Relaxed surfaces of TeGeSb2Ga2Al2 (C2)

Miller indices refer to the conventional cell with roughly a = 13.5 Å, b = 6.0 Å, c = 6.0 Å, beta = 116.6°. A slab's termination, or an adsorbate's site, needn't be the most stable one. Unless it was free, the lattice is the bulk crystal's, which may come from another functional.

A (11-1) slab (6 Al, 6 Ga, 3 Ge, 6 Sb and 3 Te atoms), relaxed in r2SCAN+rVV10 with the first 8 atoms held:
24
Lattice="7.3905 0 0 2.4784 6.9966 0 0 0 25.135" pbc="T T F"
Al 8.669 6.114 11.414
Sb 8.617 3.465 11.549
Sb 6.159 6.967 11.546
Ga 3.705 2.596 11.787
Ga 7.223 2.77 13.677
Ge 4.897 3.483 13.713
Al 4.953 5.944 13.676
Te 9.827 6.987 13.721
Sb 8.453 3.461 7.011
Sb 6.073 6.81 7.025
Al 3.263 2.292 7.791
Ga 8.407 5.944 7.901
Al 7.479 2.489 9.311
Ga 4.82 6.304 9.327
Ge 0.013 0.026 9.469
Te 4.935 3.507 9.477
Al 3.746 2.628 15.712
Sb 1.234 3.48 15.833
Sb 6.18 6.971 15.828
Ga 8.675 6.119 16.183
Al 7.099 2.117 17.494
Ga 4.36 6.115 17.507
Te 4.821 3.437 18.047
Ge 9.585 6.8 18.397

A (001) slab (12 Al, 12 Ga, 6 Ge, 12 Sb and 6 Te atoms), relaxed in r2SCAN+rVV10:
48
Lattice="6.0425 0 0 0 13.5599 0 0 0 30.4651" pbc="T T F"
Te 0.08 13.506 7.16
Sb 5.848 4.069 8.102
Sb 2.783 10.97 8.111
Ga 1.238 1.883 8.425
Ga 4.585 9.335 8.8
Al 4.431 12.952 9.064
Al 1.053 5.875 9.493
Ge 3.118 1.353 9.845
Ge 0.229 8.143 9.98
Al 4.512 3.338 10.318
Al 1.578 10.207 10.409
Sb 3.075 5.446 11.141
Sb 6.019 12.217 11.14
Ga 1.699 0.607 11.688
Ga 4.684 7.474 11.77
Te 0.072 2.74 12.485
Te 3.107 9.569 12.57
Ga 1.705 4.797 13.339
Ga 4.773 11.644 13.387
Sb 3.046 0.017 13.892
Sb 0.042 6.784 13.896
Al 4.477 2.15 14.576
Al 1.423 8.937 14.619
Ge 3.098 4.088 15.204
Ge 0.077 10.888 15.261
Al 4.444 6.039 15.846
Al 1.455 12.826 15.889
Sb 0.024 1.399 16.573
Sb 3.063 8.192 16.569
Ga 1.752 3.332 17.078
Ga 4.726 10.179 17.126
Te 0.086 5.407 17.895
Te 3.093 12.237 17.98
Ga 1.663 7.502 18.696
Ga 4.72 0.809 18.777
Sb 2.998 2.759 19.325
Sb 0.054 9.53 19.324
Al 4.6 4.769 20.056
Al 1.491 11.638 20.147
Ge 3.251 6.833 20.485
Ge 0.097 0.063 20.62
Al 4.074 9.101 20.972
Al 1.41 2.024 21.401
Ga 1.563 5.641 21.665
Ga 4.26 13.093 22.04
Sb 5.804 4.006 22.354
Sb 2.826 10.907 22.363
Te 3.101 1.47 23.305

A (11-1) slab (6 Al, 6 Ga, 3 Ge, 6 Sb and 3 Te atoms), relaxed in r2SCAN+rVV10 with the first 8 atoms held:
24
Lattice="7.3905 0 0 2.4784 6.9966 0 0 0 25.2133" pbc="T T F"
Ga 7.223 2.77 11.415
Al 4.953 5.944 11.414
Ge 4.897 3.483 11.451
Te 9.827 6.987 11.459
Al 3.721 2.602 13.427
Sb 8.601 3.454 13.558
Sb 6.146 6.949 13.562
Ga 8.625 6.08 13.799
Ge 9.601 6.809 6.768
Te 4.819 3.438 7.135
Ga 4.365 6.105 7.642
Al 7.097 2.12 7.653
Al 8.728 6.16 9.023
Sb 1.252 3.497 9.289
Sb 6.199 6.985 9.294
Ga 3.73 2.618 9.498
Ge 7.392 0.012 15.691
Te 4.906 3.483 15.715
Al 7.455 2.481 15.78
Ga 4.809 6.274 15.762
Al 8.376 5.908 17.258
Ga 3.209 2.236 17.405
Sb 8.405 3.407 18.128
Sb 6.017 6.764 18.112

A (30-1) slab (10 Al, 10 Ga, 5 Ge, 10 Sb and 5 Te atoms), relaxed in r2SCAN+rVV10:
40
Lattice="6.0425 0 0 0 17.0507 0 0 0 23.0831" pbc="T T F"
Sb 3.069 2.175 6.934
Ge 3.17 14.973 6.871
Sb 3.177 10.676 6.961
Te 3.029 6.363 7.237
Ga 2.027 12.978 7.628
Ga 1.957 16.945 7.687
Al 1.824 8.628 7.822
Al 1.652 4.153 7.887
Al 4.253 14.962 9.128
Ga 4.503 2.247 9.169
Sb 5.91 0.01 9.303
Al 4.247 10.647 9.431
Te 5.931 12.785 9.375
Ge 5.871 4.237 9.471
Sb 5.875 8.531 9.488
Ga 4.545 6.258 9.567
Te 2.939 2.133 11.542
Al 1.25 4.265 11.506
Ga 1.55 8.653 11.518
Ge 2.946 10.658 11.542
Sb 2.9 14.94 11.453
Al 1.25 0 11.577
Sb 2.9 6.376 11.63
Ga 1.55 12.664 11.565
Ga 4.545 15.058 13.516
Ge 5.871 0.029 13.612
Sb 5.875 12.785 13.595
Te 5.931 8.532 13.708
Al 4.247 10.669 13.652
Sb 5.91 4.256 13.78
Ga 4.503 2.019 13.914
Al 4.253 6.354 13.955
Al 1.652 0.112 15.196
Al 1.824 12.688 15.261
Ga 1.957 4.372 15.396
Ga 2.027 8.338 15.455
Te 3.029 14.953 15.846
Sb 3.069 2.091 16.149
Sb 3.177 10.641 16.122
Ge 3.17 6.344 16.212

A (210) slab (10 Al, 10 Ga, 5 Ge, 10 Sb and 5 Te atoms), relaxed in r2SCAN+rVV10 with the first 8 atoms held:
40
Lattice="6.0473 0 0 -0.0787 17.0994 0 0 0 23.0658" pbc="T T F"
Al 1.512 10.742 11.415
Sb 5.991 4.296 11.522
Sb 5.946 12.846 11.523
Al 1.315 15.091 11.489
Ga 1.288 2.031 11.626
Te 5.969 8.535 11.558
Ge 5.929 17.093 11.551
Ga 1.617 6.331 11.651
Ge 5.719 4.314 6.924
Sb 5.731 0.071 6.983
Sb 5.815 8.572 6.971
Te 5.884 12.775 7.202
Al 0.883 2.346 7.716
Ga 0.87 6.282 7.744
Al 0.962 15.087 7.771
Ga 1.228 10.512 7.896
Al 4.652 4.328 9.17
Al 4.429 8.629 9.257
Te 2.974 2.14 9.438
Sb 2.965 6.411 9.37
Sb 2.984 15.002 9.412
Ge 3.036 10.658 9.457
Ga 4.304 12.721 9.454
Ga 4.642 17.089 9.463
Sb 3.048 2.139 13.618
Al 4.558 17.093 13.617
Al 4.409 4.419 13.652
Ge 3.027 6.442 13.668
Sb 2.924 10.711 13.691
Te 2.903 14.949 13.679
Ga 4.338 8.482 13.862
Ga 4.668 12.725 13.869
Al 1.165 6.565 15.199
Ga 1.074 1.982 15.267
Al 0.863 10.799 15.362
Ga 0.768 14.772 15.441
Te 5.926 4.293 15.901
Sb 5.755 8.526 16.119
Sb 5.641 17.075 16.096
Ge 5.625 12.78 16.151

A (101) slab (10 Al, 10 Ga, 5 Ge, 10 Sb and 5 Te atoms), relaxed in r2SCAN+rVV10:
40
Lattice="6.0425 0 0 0 17.162 0 0 0 23.0763" pbc="T T F"
Ge 5.868 12.841 6.858
Sb 5.968 8.514 6.98
Sb 5.854 17.128 7.005
Te 0.076 4.325 7.226
Al 1.046 10.841 7.681
Al 1.028 14.822 7.662
Ga 1.213 1.989 7.827
Ga 1.423 6.622 7.948
Ga 4.874 12.751 9.112
Al 4.608 8.5 9.288
Sb 3.143 10.725 9.315
Al 4.57 4.398 9.431
Te 3.132 15.01 9.364
Ga 4.822 0.035 9.49
Sb 3.187 2.129 9.491
Ge 3.246 6.457 9.492
Ga 1.803 6.324 11.479
Te 0.156 8.579 11.538
Sb 0.078 12.858 11.48
Al 1.496 15.108 11.518
Ge 0.121 17.16 11.538
Al 1.496 2.05 11.558
Sb 0.078 4.3 11.596
Ga 1.803 10.834 11.597
Ge 3.246 10.701 13.584
Al 4.57 12.76 13.646
Sb 3.187 15.029 13.586
Ga 4.822 17.123 13.586
Te 3.132 2.148 13.712
Sb 3.143 6.433 13.761
Al 4.608 8.658 13.788
Ga 4.874 4.407 13.964
Ga 1.423 10.536 15.129
Ga 1.213 15.169 15.25
Al 1.028 2.336 15.415
Al 1.046 6.317 15.395
Te 0.076 12.833 15.85
Sb 5.854 0.03 16.071
Sb 5.968 8.644 16.096
Ge 5.868 4.317 16.218

A (110) slab (12 Al, 12 Ga, 6 Ge, 12 Sb and 6 Te atoms), relaxed in r2SCAN+rVV10 with the first 22 atoms held:
48
Lattice="7.3905 0 0 2.5066 11.0647 0 0 0 30.4969" pbc="T T F"
Al 4.982 3.808 11.712
Al 2.54 9.341 11.712
Te 2.465 4.436 12.546
Te 7.414 9.969 12.546
Ga 1.263 2.052 13.33
Ga 6.212 7.584 13.33
Sb 6.175 2.787 13.851
Sb 3.733 8.319 13.851
Ga 4.781 0.702 14.666
Ga 2.34 6.235 14.666
Ge 2.456 1.127 15.238
Ge 7.404 6.659 15.238
Al 6.227 4.573 15.812
Al 3.786 10.106 15.812
Sb 3.717 5.013 16.555
Sb 8.666 10.546 16.555
Al 2.511 2.718 17.117
Al 7.46 8.25 17.117
Te 7.385 3.346 17.951
Te 4.943 8.878 17.951
Ga 6.184 0.962 18.736
Ga 3.742 6.494 18.736
Te 0.019 0.034 7.092
Sb 1.035 4.042 8.125
Sb 6.144 9.604 8.119
Ga 8.718 9.244 8.426
Ga 3.273 3.047 8.718
Ga 7.328 1.746 9.036
Ga 4.919 7.797 9.524
Ge 2.523 7.695 9.841
Ge 5.052 2.085 9.945
Al 3.692 0.024 10.34
Al 1.324 5.587 10.33
Sb 1.201 0.61 11.124
Sb 6.212 6.107 11.109
Sb 3.693 1.728 19.291
Sb 8.626 7.21 19.314
Ga 4.874 10.655 20.099
Ga 7.345 5.011 20.17
Ge 4.915 5.313 20.547
Ge 0.035 0.065 20.687
Al 8.329 9.295 20.934
Al 3.615 3.359 21.426
Al 5.458 7.361 21.611
Al 7.073 2.038 22.126
Sb 1.226 4.144 22.31
Sb 6.13 9.727 22.344
Te 4.863 2.208 23.402

A (31-1) slab (6 Al, 6 Ga, 3 Ge, 6 Sb and 3 Te atoms), relaxed in r2SCAN+rVV10 with the first 12 atoms held:
24
Lattice="7.3905 0 0 0.0282 8.5487 0 0 0 24.6315" pbc="T T F"
Al 2.437 8.508 10.495
Ga 6.127 2.343 10.638
Al 6.112 6.245 10.657
Ga 2.609 4.233 10.819
Te 4.925 0 11.538
Sb 1.216 2.103 11.507
Ge 4.935 4.266 11.532
Sb 1.231 6.374 11.51
Al 4.879 4.222 13.993
Ga 1.207 6.606 14.137
Al 1.163 1.959 14.156
Ga 5.079 8.496 14.318
Al 3.701 2.016 7.948
Sb 6.281 2.336 7.945
Ga 3.742 6.573 7.93
Sb 6.276 6.097 7.961
Ge 2.346 8.547 7.983
Ga 7.269 8.483 7.977
Te 2.328 4.286 8.077
Ge 0.028 8.533 15.042
Te 7.362 4.26 15.096
Sb 3.671 2.048 15.234
Sb 3.685 6.398 15.205
Al 2.221 8.502 16.142

A (111) slab (6 Al, 6 Ga, 3 Ge, 6 Sb and 3 Te atoms), relaxed in r2SCAN+rVV10 with the first 12 atoms held:
24
Lattice="7.4226 0 0 0.036 8.5487 0 0 0 24.5081" pbc="T T F"
Al 0.138 4.269 10.34
Ga 3.711 2.379 10.402
Al 3.7 6.281 10.381
Ga 7.335 8.545 10.623
Sb 3.72 2.147 13.029
Sb 3.734 6.418 13.032
Ge 7.404 0.036 13.053
Te 7.418 4.319 13.06
Al 5.065 0.001 13.823
Al 1.205 2.014 13.864
Ga 1.252 6.66 13.885
Ga 4.839 4.277 14.106
Ga 4.663 4.284 8.243
Sb 6.175 2.162 9.435
Sb 6.195 6.358 9.365
Te 2.425 0.033 9.537
Ge 2.499 4.303 9.628
Te 4.793 0.047 16.524
Sb 1.333 1.834 16.571
Ga 6.235 2.347 16.634
Al 2.336 4.238 16.588
Ge 4.822 4.314 16.605
Al 6.225 6.322 16.616
Sb 1.372 6.653 16.604
